Relaxed structures from a DFT study of an adatom of Ti on free-standing monolayer 2H-MoTe2

They can include metastable forms and reference structures, such as a clean host or a free molecule. Learned potentials proposed many of the starting structures, and made any amorphous part.

A slab (Mo36Te72Ti, charge -1, net moment 3 μB), relaxed in r2SCAN+rVV10:
109
Lattice="21.2375 0 0 -10.6187 18.3922 0 0 0 20" pbc="T T F"
Te 3.566 2.105 7.346
Te 10.623 2.042 7.402
Te 14.172 2.041 7.418
Te 17.717 2.031 7.44
Te 7.077 2.054 7.411
Te -1.766 5.092 7.43
Te 1.773 5.123 7.413
Te 5.317 5.129 7.401
Te 8.856 5.113 7.395
Te 12.397 5.106 7.404
Te 15.939 5.098 7.423
Te -3.538 8.17 7.41
Te -0.003 8.17 7.409
Te 3.536 8.185 7.391
Te 7.076 8.178 7.392
Te 10.621 8.172 7.398
Te 14.161 8.175 7.411
Te -5.312 11.244 7.411
Te -1.772 11.235 7.41
Te 1.765 11.239 7.399
Te 5.297 11.235 7.391
Te 8.838 11.226 7.409
Te 12.375 11.244 7.423
Te -3.524 14.293 7.391
Te 0.002 14.302 7.404
Te 3.538 14.303 7.403
Te 7.068 14.292 7.421
Te 10.571 14.26 7.366
Te -5.315 17.369 7.439
Te -1.773 17.364 7.406
Te 1.77 17.368 7.403
Te 5.317 17.37 7.426
Te 0.029 2.014 7.496
Te -7.092 14.321 7.46
Te 8.866 17.35 7.481
Te -8.823 17.356 7.547
Mo 7.099 0.011 9.2
Mo 17.672 0.003 9.243
Mo 3.626 0.197 9.22
Mo 1.873 3.099 9.209
Mo 5.298 3.095 9.202
Mo 8.857 3.077 9.192
Mo 12.391 3.064 9.199
Mo 15.939 3.055 9.223
Mo 19.448 3.076 9.248
Mo -3.534 6.136 9.213
Mo -0.002 6.138 9.214
Mo 7.09 6.145 9.189
Mo 10.623 6.131 9.192
Mo 14.161 6.129 9.203
Mo 3.548 6.161 9.194
Mo -5.303 9.196 9.203
Mo -1.768 9.192 9.203
Mo 1.771 9.199 9.195
Mo 5.303 9.198 9.188
Mo 8.843 9.18 9.193
Mo 12.38 9.188 9.2
Mo 7.054 12.233 9.198
Mo 14.159 12.238 9.211
Mo -3.531 12.266 9.205
Mo 0.004 12.258 9.197
Mo 3.534 12.256 9.194
Mo 10.584 12.262 9.216
Mo 8.857 15.24 9.225
Mo 12.247 15.175 9.239
Mo -5.236 15.295 9.22
Mo -1.768 15.311 9.201
Mo 1.771 15.322 9.197
Mo 5.292 15.319 9.213
Mo 0.003 18.388 9.194
Mo 3.53 18.386 9.206
Mo 10.58 18.375 9.3
Te 10.616 2.042 10.986
Te 14.149 2.039 11
Te 17.69 2.043 11.041
Te 0.052 2.126 11.025
Te 7.087 2.06 10.983
Te -1.772 5.136 11.02
Te 1.794 5.147 10.998
Te 5.324 5.14 10.986
Te 8.853 5.114 10.985
Te 12.388 5.108 10.99
Te 15.927 5.113 11.002
Te -3.539 8.182 11.001
Te 0.005 8.185 10.998
Te 3.541 8.189 10.992
Te 7.073 8.176 10.987
Te 10.615 8.167 10.991
Te 14.158 8.176 10.992
Te -5.305 11.237 10.999
Te -1.765 11.237 10.993
Te 1.768 11.238 10.991
Te 5.291 11.226 10.993
Te 8.824 11.21 10.994
Te 12.377 11.229 10.994
Te -7.071 14.289 10.988
Te -3.506 14.287 11.027
Te 0.005 14.3 10.991
Te 3.524 14.292 10.998
Te 7.043 14.259 11.001
Te -8.733 17.323 10.951
Te -5.281 17.378 10.988
Te -1.765 17.367 10.989
Te 1.758 17.364 10.994
Te 5.269 17.356 11.013
Te 3.584 2.126 11.083
Te 10.559 14.233 11.099
Te 8.741 17.268 11.07
Ti -10.601 18.364 12.654

A slab (Mo36Te72Ti, charge -1, net moment 5 μB), relaxed in r2SCAN+rVV10:
109
Lattice="21.2375 0 0 -10.6187 18.3922 0 0 0 20" pbc="T T F"
Te 10.611 2.043 7.376
Te 14.159 2.042 7.382
Te 17.7 2.041 7.386
Te 3.545 2.1 7.36
Te 7.064 2.056 7.397
Te -1.766 5.104 7.391
Te 1.772 5.107 7.415
Te 5.307 5.124 7.397
Te 8.843 5.113 7.379
Te 12.384 5.11 7.375
Te 15.929 5.107 7.381
Te -3.537 8.174 7.377
Te 0.003 8.168 7.388
Te 3.536 8.179 7.385
Te 7.07 8.178 7.383
Te 10.61 8.175 7.378
Te 14.153 8.179 7.377
Te -5.307 11.241 7.379
Te -1.764 11.234 7.381
Te 1.772 11.236 7.384
Te 5.301 11.237 7.384
Te 8.833 11.231 7.397
Te 12.369 11.245 7.397
Te -7.078 14.308 7.418
Te -3.52 14.293 7.365
Te 0.007 14.3 7.38
Te 3.545 14.302 7.388
Te 7.08 14.301 7.415
Te 10.569 14.269 7.357
Te -5.31 17.367 7.415
Te -1.771 17.365 7.381
Te 1.77 17.366 7.377
Te 5.314 17.367 7.391
Te 0.017 2.017 7.467
Te -8.809 17.345 7.518
Te 8.879 17.366 7.467
Mo 7.102 0.008 9.179
Mo 17.662 0.026 9.195
Mo 3.631 0.164 9.208
Mo 1.828 3.081 9.224
Mo 5.291 3.09 9.198
Mo 8.85 3.075 9.174
Mo 12.383 3.066 9.167
Mo 15.929 3.064 9.179
Mo 19.426 3.081 9.195
Mo -3.541 6.137 9.174
Mo -0.005 6.137 9.194
Mo 7.083 6.143 9.18
Mo 10.615 6.132 9.17
Mo 14.154 6.133 9.167
Mo 3.543 6.156 9.191
Mo -5.307 9.193 9.168
Mo -1.767 9.192 9.175
Mo 1.77 9.197 9.182
Mo 5.301 9.199 9.182
Mo 8.839 9.183 9.18
Mo 12.378 9.188 9.174
Mo 7.056 12.242 9.191
Mo 14.162 12.235 9.179
Mo -3.526 12.262 9.174
Mo 0.006 12.257 9.174
Mo 3.537 12.258 9.182
Mo 10.586 12.264 9.197
Mo 12.285 15.162 9.208
Mo -5.241 15.289 9.193
Mo -1.764 15.31 9.174
Mo 1.773 15.323 9.175
Mo 5.3 15.326 9.194
Mo 8.864 15.265 9.223
Mo 0.004 18.39 9.168
Mo 3.533 18.388 9.174
Mo -10.618 18.39 9.276
Te 10.617 2.042 10.962
Te 14.147 2.045 10.963
Te -0.006 2.117 11.014
Te 7.086 2.052 10.969
Te 17.674 2.055 10.999
Te -1.787 5.13 10.983
Te 1.779 5.145 10.991
Te 5.319 5.135 10.982
Te 8.852 5.112 10.969
Te 12.387 5.109 10.96
Te 15.92 5.115 10.963
Te -3.544 8.179 10.967
Te -0.003 8.184 10.979
Te 3.537 8.19 10.984
Te 7.072 8.176 10.977
Te 10.616 8.168 10.97
Te 14.157 8.175 10.961
Te -5.301 11.231 10.966
Te -1.765 11.235 10.967
Te 1.766 11.24 10.975
Te 5.292 11.231 10.985
Te 8.829 11.215 10.981
Te 12.383 11.228 10.969
Te -7.052 14.271 10.968
Te -3.503 14.283 10.994
Te 0.006 14.301 10.968
Te 3.528 14.3 10.978
Te 7.05 14.276 10.991
Te -8.683 17.272 10.963
Te 8.78 17.335 11.014
Te -5.266 17.362 10.97
Te -1.759 17.365 10.965
Te 1.763 17.369 10.966
Te 5.281 17.372 10.983
Te 3.572 2.104 11.069
Te 10.578 14.243 11.072
Ti -10.503 18.322 12.643

A slab (Mo36Te72Ti, charge -1, net moment 1 μB), relaxed in r2SCAN+rVV10:
109
Lattice="21.2375 0 0 -10.6187 18.3922 0 0 0 20" pbc="T T F"
Te 7.05 2.047 7.431
Te 10.611 2.036 7.411
Te 14.174 2.036 7.426
Te 17.726 2.041 7.438
Te 0.017 2.109 7.417
Te 3.53 2.109 7.374
Te -1.772 5.126 7.425
Te 1.776 5.137 7.437
Te 5.309 5.123 7.413
Te 8.844 5.1 7.407
Te 12.388 5.095 7.41
Te 15.933 5.098 7.413
Te -3.536 8.177 7.403
Te 0.002 8.184 7.405
Te 3.535 8.189 7.398
Te 7.069 8.166 7.405
Te 10.613 8.157 7.402
Te 14.159 8.161 7.407
Te -5.3 11.228 7.405
Te -1.762 11.237 7.403
Te 1.769 11.244 7.403
Te 5.295 11.23 7.397
Te 8.829 11.212 7.416
Te 12.382 11.219 7.421
Te 10.582 14.23 7.362
Te -7.062 14.269 7.403
Te -3.525 14.291 7.395
Te 0.002 14.307 7.407
Te 3.546 14.308 7.418
Te 7.063 14.276 7.402
Te -1.784 17.368 7.409
Te 1.773 17.37 7.41
Te 5.33 17.368 7.416
Te 8.918 17.345 7.526
Te -5.349 17.359 7.456
Te -8.857 17.33 7.566
Mo 17.674 0.007 9.232
Mo 3.583 0.187 9.232
Mo -1.76 3.103 9.238
Mo 1.802 3.097 9.237
Mo 5.271 3.098 9.222
Mo 8.843 3.066 9.205
Mo 12.386 3.054 9.204
Mo 15.946 3.067 9.221
Mo -3.55 6.146 9.207
Mo 7.08 6.131 9.203
Mo 10.615 6.119 9.2
Mo 14.161 6.118 9.202
Mo -0.007 6.163 9.217
Mo 3.558 6.172 9.208
Mo -5.303 9.185 9.197
Mo -1.763 9.198 9.2
Mo 1.769 9.204 9.201
Mo 5.298 9.198 9.199
Mo 8.839 9.166 9.2
Mo 12.382 9.165 9.199
Mo -7.062 12.229 9.203
Mo 7.043 12.238 9.204
Mo 10.591 12.233 9.211
Mo -3.521 12.255 9.199
Mo 0.004 12.261 9.198
Mo 3.538 12.252 9.2
Mo 12.327 15.075 9.222
Mo 8.849 15.166 9.223
Mo -5.276 15.255 9.213
Mo -1.77 15.318 9.201
Mo 1.769 15.328 9.202
Mo 5.322 15.325 9.213
Mo -3.536 18.389 9.209
Mo -0.003 18.384 9.202
Mo 3.546 18.376 9.21
Mo 0.001 0.197 9.279
Te -8.79 17.276 10.889
Te 8.853 17.296 10.941
Te 7.066 2.046 10.992
Te 10.611 2.035 10.995
Te 14.16 2.035 10.996
Te 17.709 2.045 11.021
Te 5.316 5.138 11.009
Te 8.847 5.104 10.997
Te 12.386 5.099 10.993
Te 15.925 5.113 11.005
Te -1.788 5.165 11.013
Te 1.79 5.173 11.001
Te -3.54 8.188 10.998
Te 0.002 8.2 11.007
Te 3.538 8.2 11.005
Te 7.07 8.17 10.995
Te 10.614 8.157 10.995
Te 14.16 8.165 10.99
Te -5.296 11.223 10.992
Te -1.761 11.239 10.995
Te 1.767 11.246 10.996
Te 5.291 11.225 11.004
Te 8.824 11.202 10.992
Te 12.388 11.209 10.985
Te -7.046 14.242 11.021
Te -3.514 14.282 11.013
Te 0.002 14.304 10.994
Te 3.537 14.3 10.991
Te 7.047 14.253 11.023
Te -5.317 17.353 10.978
Te -1.775 17.364 10.997
Te 1.764 17.366 10.998
Te 5.3 17.36 11.018
Te 3.546 2.114 11.09
Te 0.014 2.227 11.109
Te 10.583 14.21 11.075
Ti -10.569 18.379 12.638

A slab (Mo36Te72Ti, charge -1, net moment 3 μB), relaxed in r2SCAN+rVV10:
109
Lattice="21.2375 0 0 -10.6187 18.3922 0 0 0 20" pbc="T T F"
Te -7.028 14.276 7.326
Te 7.03 14.269 7.329
Te 3.529 2.048 7.392
Te 7.068 2.043 7.394
Te 10.624 2.044 7.374
Te 14.184 2.039 7.394
Te 0.01 2.119 7.357
Te 17.728 2.05 7.398
Te -1.771 5.125 7.4
Te 1.777 5.124 7.402
Te 5.311 5.106 7.377
Te 8.853 5.105 7.371
Te 12.395 5.105 7.373
Te 15.934 5.107 7.375
Te -3.533 8.184 7.365
Te 0.001 8.183 7.368
Te 3.536 8.18 7.364
Te 7.079 8.169 7.37
Te 10.622 8.176 7.368
Te 14.164 8.172 7.367
Te -5.295 11.233 7.365
Te -1.764 11.243 7.366
Te 1.763 11.24 7.367
Te 5.295 11.228 7.367
Te 8.839 11.241 7.377
Te 12.396 11.248 7.382
Te -3.534 14.311 7.384
Te 0 14.307 7.367
Te 3.533 14.304 7.383
Te 10.615 14.306 7.402
Te -5.325 17.375 7.392
Te -1.77 17.374 7.374
Te 1.774 17.372 7.375
Te 5.325 17.36 7.386
Te -8.9 17.371 7.502
Te 8.91 17.359 7.505
Mo 3.575 0.039 9.206
Mo 10.62 0.002 9.168
Mo 17.658 0.024 9.195
Mo -1.742 3.09 9.203
Mo 1.777 3.082 9.202
Mo 5.294 3.077 9.186
Mo 8.857 3.067 9.169
Mo 12.394 3.063 9.168
Mo 15.952 3.081 9.184
Mo 7.084 6.126 9.166
Mo 10.622 6.132 9.162
Mo 14.163 6.13 9.165
Mo -3.556 6.16 9.17
Mo -0.001 6.166 9.181
Mo 3.561 6.158 9.171
Mo -5.301 9.195 9.16
Mo -1.764 9.205 9.164
Mo 1.767 9.201 9.165
Mo 5.301 9.19 9.161
Mo 8.847 9.19 9.161
Mo 12.397 9.19 9.16
Mo 3.527 12.249 9.164
Mo 10.61 12.242 9.17
Mo -7.04 12.268 9.165
Mo -3.529 12.253 9.163
Mo -0.001 12.266 9.163
Mo 7.044 12.256 9.167
Mo -8.739 15.186 9.176
Mo 8.732 15.183 9.189
Mo -5.317 15.315 9.178
Mo -1.755 15.331 9.167
Mo 1.757 15.327 9.168
Mo 5.316 15.298 9.179
Mo -3.535 18.381 9.177
Mo 3.542 18.375 9.175
Mo 0.003 0.245 9.254
Te 12.401 11.238 10.947
Te -8.84 17.318 10.912
Te 8.849 17.307 10.905
Te 7.083 2.045 10.96
Te 10.625 2.044 10.962
Te 14.17 2.04 10.958
Te 3.548 2.059 11.007
Te 17.707 2.053 10.994
Te 5.319 5.123 10.971
Te 8.856 5.111 10.959
Te 12.392 5.11 10.956
Te 15.926 5.123 10.971
Te -1.788 5.165 10.967
Te 1.793 5.163 10.964
Te -3.538 8.195 10.963
Te 0.001 8.2 10.971
Te 3.54 8.191 10.965
Te 7.08 8.173 10.953
Te 10.623 8.177 10.953
Te 14.163 8.176 10.954
Te -5.293 11.228 10.959
Te -1.764 11.244 10.96
Te 1.762 11.242 10.96
Te 5.292 11.222 10.96
Te 8.836 11.23 10.954
Te 7.013 14.243 11.025
Te -7.018 14.255 11.02
Te -3.526 14.301 10.954
Te 0 14.303 10.965
Te 3.523 14.295 10.957
Te 10.621 14.285 10.953
Te -5.292 17.362 10.98
Te -1.761 17.369 10.966
Te 1.766 17.368 10.964
Te 5.298 17.353 10.978
Te 0.008 2.238 11.098
Ti -0.001 0.037 12.674

A slab (Mo36Te72Ti, charge -1, net moment 3 μB), relaxed in r2SCAN+rVV10:
109
Lattice="21.2375 0 0 -10.6187 18.3922 0 0 0 20" pbc="T T F"
Te 7.022 14.267 7.143
Te 7.086 2.045 7.192
Te 10.624 2.043 7.197
Te 14.166 2.038 7.199
Te 17.706 2.038 7.184
Te 0.012 2.068 7.165
Te 3.545 2.058 7.203
Te -1.768 5.117 7.19
Te 1.775 5.116 7.192
Te 5.313 5.114 7.197
Te 8.854 5.113 7.195
Te 12.393 5.11 7.194
Te 15.929 5.107 7.195
Te -3.541 8.171 7.194
Te -0.003 8.173 7.197
Te 3.533 8.174 7.191
Te 7.078 8.177 7.192
Te 10.619 8.184 7.199
Te 14.158 8.178 7.195
Te -5.309 11.239 7.203
Te -1.771 11.234 7.195
Te 1.759 11.232 7.191
Te 5.293 11.226 7.198
Te 8.84 11.252 7.199
Te 12.387 11.252 7.191
Te -7.056 14.301 7.181
Te -3.53 14.299 7.193
Te -0.005 14.296 7.193
Te 3.521 14.295 7.199
Te 10.617 14.343 7.242
Te 5.304 17.35 7.182
Te 8.882 17.35 7.233
Te -8.81 17.38 7.166
Te -5.296 17.368 7.205
Te -1.763 17.367 7.199
Te 1.772 17.366 7.196
Mo 3.551 0.008 8.988
Mo 7.093 0.008 8.99
Mo 10.626 -0.001 8.99
Mo 0.102 0.054 8.968
Mo -1.754 3.074 8.975
Mo 1.765 3.086 8.985
Mo 5.326 3.071 8.988
Mo 8.852 3.067 8.988
Mo 12.393 3.066 8.988
Mo 15.929 3.069 8.984
Mo -3.54 6.131 8.989
Mo 0.004 6.13 8.988
Mo 3.54 6.14 8.988
Mo 7.085 6.137 8.987
Mo 10.625 6.134 8.987
Mo 14.159 6.134 8.988
Mo -5.307 9.19 8.99
Mo -1.775 9.193 8.99
Mo 1.767 9.196 8.989
Mo 5.302 9.183 8.988
Mo 8.84 9.203 8.987
Mo 12.393 9.207 8.988
Mo 3.521 12.247 8.989
Mo -7.08 12.269 8.989
Mo -3.531 12.26 8.99
Mo -0.002 12.254 8.99
Mo 7.05 12.266 8.99
Mo 10.621 12.251 8.988
Mo 8.706 15.238 8.987
Mo -5.293 15.306 8.99
Mo -1.765 15.319 8.99
Mo 1.753 15.322 8.989
Mo 5.305 15.301 8.986
Mo -8.761 15.369 8.989
Mo 3.546 18.378 8.989
Mo 7.05 18.384 8.968
Te 10.618 14.337 10.734
Te 8.885 17.371 10.707
Te -0.01 2.05 10.799
Te 7.087 2.047 10.786
Te 10.623 2.045 10.781
Te 14.163 2.038 10.778
Te 17.728 2.023 10.774
Te 3.549 2.056 10.776
Te -1.768 5.109 10.783
Te 1.777 5.119 10.786
Te 5.314 5.115 10.779
Te 8.854 5.114 10.78
Te 12.392 5.11 10.782
Te 15.926 5.109 10.782
Te -3.541 8.17 10.786
Te -0.003 8.171 10.781
Te 3.535 8.174 10.786
Te 7.079 8.177 10.783
Te 10.618 8.183 10.776
Te 14.157 8.177 10.782
Te -5.309 11.238 10.777
Te -1.77 11.234 10.786
Te 1.76 11.232 10.789
Te 5.293 11.225 10.78
Te 12.386 11.25 10.785
Te 8.841 11.251 10.777
Te -7.057 14.302 10.798
Te -3.53 14.299 10.788
Te -0.004 14.297 10.787
Te 3.524 14.297 10.777
Te 7.016 14.266 10.836
Te -8.82 17.385 10.802
Te -5.298 17.369 10.774
Te -1.763 17.368 10.781
Te 1.774 17.366 10.783
Te 5.314 17.353 10.787
Ti 19.435 0.922 12.857

A slab (Mo36Te72Ti, charge -1, net moment 5 μB), relaxed in HSE06:
109
Lattice="21.0747 0 0 -10.5374 18.2512 0 0 0 20" pbc="T T F"
Te 10.478 14.119 7.325
Te -3.485 14.18 7.347
Te 6.995 2.039 7.392
Te 10.527 2.026 7.368
Te 14.059 2.025 7.379
Te 17.58 2.031 7.391
Te 0.013 2.093 7.374
Te 3.497 2.104 7.35
Te -1.758 5.087 7.385
Te 1.761 5.092 7.409
Te 5.266 5.092 7.375
Te 8.774 5.069 7.366
Te 12.29 5.063 7.363
Te 15.808 5.068 7.364
Te -3.506 8.117 7.358
Te 0.004 8.12 7.367
Te 3.507 8.127 7.366
Te 7.011 8.108 7.367
Te 10.529 8.101 7.359
Te 14.051 8.107 7.364
Te -5.255 11.146 7.36
Te 5.254 11.149 7.362
Te 8.752 11.128 7.38
Te 12.285 11.141 7.382
Te -1.745 11.152 7.365
Te 1.758 11.159 7.367
Te -7.003 14.166 7.375
Te 0.009 14.2 7.366
Te 3.525 14.203 7.385
Te 7.014 14.176 7.376
Te -5.292 17.232 7.414
Te -1.762 17.237 7.367
Te 1.761 17.24 7.366
Te 5.292 17.242 7.378
Te -8.781 17.199 7.536
Te 8.852 17.224 7.502
Mo 10.533 6.079 9.149
Mo 14.05 6.076 9.147
Mo -5.256 9.12 9.146
Mo 12.285 9.102 9.149
Mo 7.041 0.002 9.162
Mo 17.529 0.029 9.186
Mo 0.006 0.213 9.247
Mo 3.582 0.195 9.193
Mo 12.288 3.038 9.151
Mo -1.759 3.075 9.179
Mo 1.768 3.076 9.211
Mo 5.236 3.089 9.179
Mo 8.776 3.05 9.156
Mo 15.815 3.054 9.165
Mo -0.006 6.116 9.173
Mo 3.53 6.124 9.17
Mo 7.024 6.09 9.159
Mo 17.549 6.103 9.154
Mo -1.75 9.127 9.152
Mo 1.754 9.136 9.159
Mo 5.256 9.132 9.157
Mo 8.768 9.097 9.154
Mo -7.001 12.129 9.155
Mo 6.983 12.148 9.166
Mo 10.504 12.134 9.166
Mo -3.493 12.163 9.151
Mo 0.008 12.171 9.152
Mo 3.512 12.161 9.159
Mo 12.206 14.944 9.18
Mo -5.202 15.144 9.166
Mo 8.778 15.061 9.196
Mo -1.748 15.202 9.153
Mo 1.758 15.216 9.155
Mo 5.283 15.22 9.173
Mo 0.003 18.247 9.152
Mo 3.516 18.24 9.159
Te -8.692 17.135 10.812
Te 7.017 2.036 10.938
Te 10.531 2.026 10.936
Te 14.046 2.029 10.936
Te 8.782 5.071 10.942
Te 12.291 5.066 10.933
Te 15.798 5.082 10.944
Te -3.513 8.124 10.941
Te 7.015 8.111 10.945
Te 10.534 8.098 10.94
Te 14.052 8.107 10.929
Te -5.25 11.137 10.94
Te 8.752 11.114 10.942
Te 12.295 11.126 10.93
Te -1.747 11.153 10.938
Te 1.753 11.162 10.946
Te 0.007 14.198 10.94
Te 3.51 14.198 10.94
Te -5.249 17.222 10.933
Te -1.751 17.234 10.942
Te 1.753 17.239 10.944
Te 8.772 17.186 10.911
Te 3.526 2.111 11.043
Te 17.555 2.052 10.969
Te -1.779 5.118 10.951
Te 1.77 5.139 10.958
Te 5.278 5.107 10.963
Te -0.002 8.138 10.955
Te 3.509 8.14 10.956
Te 5.248 11.142 10.958
Te -6.981 14.135 10.961
Te 10.489 14.084 11.044
Te -3.473 14.17 10.966
Te 6.988 14.15 10.981
Te 5.256 17.242 10.966
Te -0.001 2.202 11.084
Ti -10.366 18.132 12.675

A slab (Mo36Te72Ti, charge -1, net moment 3 μB), relaxed in HSE06:
109
Lattice="21.0747 0 0 -10.5374 18.2512 0 0 0 20" pbc="T T F"
Te 7.028 2.04 7.426
Te 10.543 2.025 7.423
Te 14.061 2.024 7.426
Te 3.55 2.11 7.354
Te -1.748 5.053 7.425
Te 1.772 5.115 7.399
Te 5.276 5.103 7.429
Te 8.788 5.075 7.405
Te 12.303 5.065 7.414
Te 15.821 5.052 7.442
Te -3.511 8.106 7.412
Te -0.001 8.106 7.43
Te 3.511 8.137 7.396
Te 7.021 8.12 7.401
Te 10.538 8.106 7.41
Te 14.052 8.11 7.417
Te -1.759 11.149 7.414
Te 8.763 11.136 7.416
Te -5.268 11.155 7.421
Te 1.749 11.158 7.406
Te 5.25 11.152 7.404
Te 12.276 11.156 7.432
Te 10.47 14.144 7.379
Te -3.49 14.18 7.39
Te 0 14.196 7.422
Te 3.506 14.195 7.414
Te 7.001 14.175 7.437
Te -1.757 17.232 7.414
Te 1.755 17.234 7.414
Te 17.582 2.001 7.458
Te -7.04 14.209 7.472
Te -5.275 17.24 7.468
Te 5.268 17.238 7.454
Te 8.755 17.189 7.452
Te 0.057 1.992 7.559
Te -8.764 17.232 7.58
Mo 7.063 0.013 9.209
Mo 14.026 0.002 9.216
Mo 3.608 0.241 9.239
Mo 12.305 3.042 9.205
Mo 15.812 3.017 9.229
Mo 5.271 3.075 9.213
Mo 8.789 3.061 9.199
Mo 19.277 3.078 9.247
Mo 1.913 3.165 9.227
Mo -3.492 6.093 9.213
Mo 0.004 6.071 9.215
Mo 3.506 6.145 9.203
Mo 7.046 6.11 9.195
Mo 10.543 6.079 9.197
Mo 14.051 6.083 9.205
Mo -5.26 9.118 9.202
Mo -1.765 9.126 9.202
Mo 1.768 9.14 9.198
Mo 5.26 9.132 9.194
Mo 8.773 9.112 9.197
Mo 12.286 9.115 9.201
Mo 6.996 12.132 9.204
Mo 14.05 12.135 9.211
Mo -3.499 12.172 9.205
Mo -0.001 12.16 9.2
Mo 3.499 12.167 9.199
Mo 10.492 12.155 9.219
Mo 12.133 15.041 9.243
Mo 8.763 15.131 9.234
Mo -5.177 15.154 9.224
Mo -1.76 15.199 9.206
Mo 1.76 15.208 9.204
Mo 5.241 15.194 9.223
Mo 0.003 18.237 9.202
Mo 7.01 18.235 9.262
Mo 10.399 18.154 9.31
Te 0.073 2.105 10.926
Te -8.671 17.184 10.917
Te 7.041 2.046 10.986
Te 10.538 2.026 10.98
Te 14.038 2.025 11.006
Te 17.558 2.025 11.038
Te -1.757 5.1 11.023
Te 1.786 5.149 11.03
Te 5.284 5.118 10.976
Te 8.788 5.079 10.987
Te 12.296 5.07 10.988
Te 15.811 5.073 10.988
Te -3.512 8.119 10.997
Te 0.003 8.122 10.978
Te 3.516 8.146 10.998
Te 7.019 8.12 10.987
Te 10.534 8.103 10.984
Te 14.051 8.113 10.986
Te -5.261 11.146 10.989
Te -1.754 11.148 10.99
Te 5.244 11.142 10.991
Te 8.752 11.118 10.995
Te 12.281 11.139 10.987
Te 1.749 11.156 10.99
Te 6.977 14.138 11.001
Te -7.018 14.171 10.98
Te -3.473 14.17 11.034
Te 0.001 14.19 10.984
Te 3.49 14.18 11.003
Te -5.235 17.241 10.981
Te -1.748 17.232 10.995
Te 1.74 17.229 10.999
Te 5.215 17.221 11.011
Te 3.574 2.136 11.106
Te 10.46 14.113 11.094
Te 8.633 17.11 11.143
Ti 0.073 0.034 12.646

A slab (Mo36Te72Ti, charge -1, net moment 1 μB), relaxed in HSE06:
109
Lattice="21.0747 0 0 -10.5374 18.2512 0 0 0 20" pbc="T T F"
Te 3.504 2.108 7.335
Te 10.485 14.11 7.321
Te 6.999 2.038 7.398
Te 10.531 2.026 7.381
Te 14.066 2.026 7.394
Te 17.591 2.03 7.404
Te 0.016 2.118 7.358
Te -1.761 5.098 7.391
Te 1.762 5.111 7.4
Te 5.27 5.094 7.377
Te 8.779 5.068 7.375
Te 12.295 5.061 7.379
Te 15.811 5.066 7.38
Te -3.508 8.12 7.372
Te 0.002 8.129 7.371
Te 3.509 8.134 7.367
Te 7.015 8.108 7.372
Te 10.533 8.098 7.372
Te 14.053 8.103 7.381
Te -5.255 11.145 7.373
Te 5.253 11.147 7.363
Te 8.757 11.126 7.388
Te 12.289 11.135 7.39
Te -1.748 11.155 7.375
Te 1.755 11.163 7.37
Te -7.003 14.162 7.381
Te -3.486 14.18 7.354
Te 0.005 14.202 7.375
Te 3.519 14.202 7.387
Te 7.002 14.167 7.364
Te -5.301 17.231 7.424
Te -1.765 17.238 7.378
Te 1.76 17.242 7.376
Te 5.287 17.24 7.377
Te -8.788 17.197 7.526
Te 8.848 17.212 7.486
Mo 7.036 0.004 9.169
Mo 17.535 0.008 9.187
Mo 0 0.229 9.214
Mo 3.556 0.202 9.187
Mo 8.776 3.05 9.165
Mo 12.292 3.036 9.166
Mo -1.741 3.087 9.192
Mo 1.78 3.087 9.189
Mo 5.233 3.087 9.179
Mo 15.826 3.051 9.179
Mo -3.525 6.105 9.168
Mo -0.007 6.125 9.175
Mo 3.532 6.131 9.167
Mo 7.026 6.09 9.164
Mo 10.536 6.076 9.163
Mo 14.054 6.072 9.165
Mo -5.256 9.122 9.162
Mo -1.749 9.131 9.163
Mo 1.755 9.14 9.162
Mo 5.258 9.133 9.16
Mo 8.769 9.095 9.162
Mo 12.286 9.1 9.163
Mo 6.981 12.149 9.165
Mo 10.51 12.133 9.172
Mo 14.071 12.127 9.166
Mo -3.494 12.167 9.163
Mo 0.007 12.173 9.161
Mo 3.511 12.16 9.161
Mo 8.771 15.045 9.18
Mo 12.205 14.954 9.181
Mo -5.204 15.139 9.173
Mo -1.752 15.203 9.163
Mo 1.756 15.217 9.163
Mo 5.281 15.217 9.171
Mo 0.001 18.247 9.163
Mo 3.521 18.237 9.169
Te -8.738 17.157 10.822
Te 7.011 2.037 10.943
Te 10.531 2.024 10.948
Te 14.054 2.024 10.947
Te 12.293 5.063 10.949
Te 14.054 8.106 10.944
Te 8.751 11.117 10.944
Te 12.294 11.127 10.943
Te -1.746 11.157 10.948
Te 0.006 14.2 10.948
Te 3.511 14.197 10.942
Te -5.275 17.228 10.927
Te 8.798 17.176 10.876
Te 17.578 2.033 10.965
Te 3.515 2.112 11.036
Te 0.016 2.203 11.048
Te -1.772 5.129 10.963
Te 1.774 5.14 10.951
Te 5.275 5.106 10.962
Te 8.78 5.07 10.952
Te 15.805 5.078 10.961
Te -3.51 8.128 10.955
Te 0.002 8.142 10.961
Te 3.511 8.142 10.958
Te 7.014 8.11 10.951
Te 10.533 8.098 10.952
Te -5.251 11.141 10.952
Te 5.249 11.143 10.96
Te 1.754 11.164 10.951
Te -6.991 14.142 10.965
Te 6.989 14.149 10.978
Te 10.485 14.096 11.035
Te -3.477 14.174 10.978
Te -1.758 17.235 10.952
Te 1.754 17.238 10.952
Te 5.263 17.233 10.972
Ti -10.484 18.225 12.679
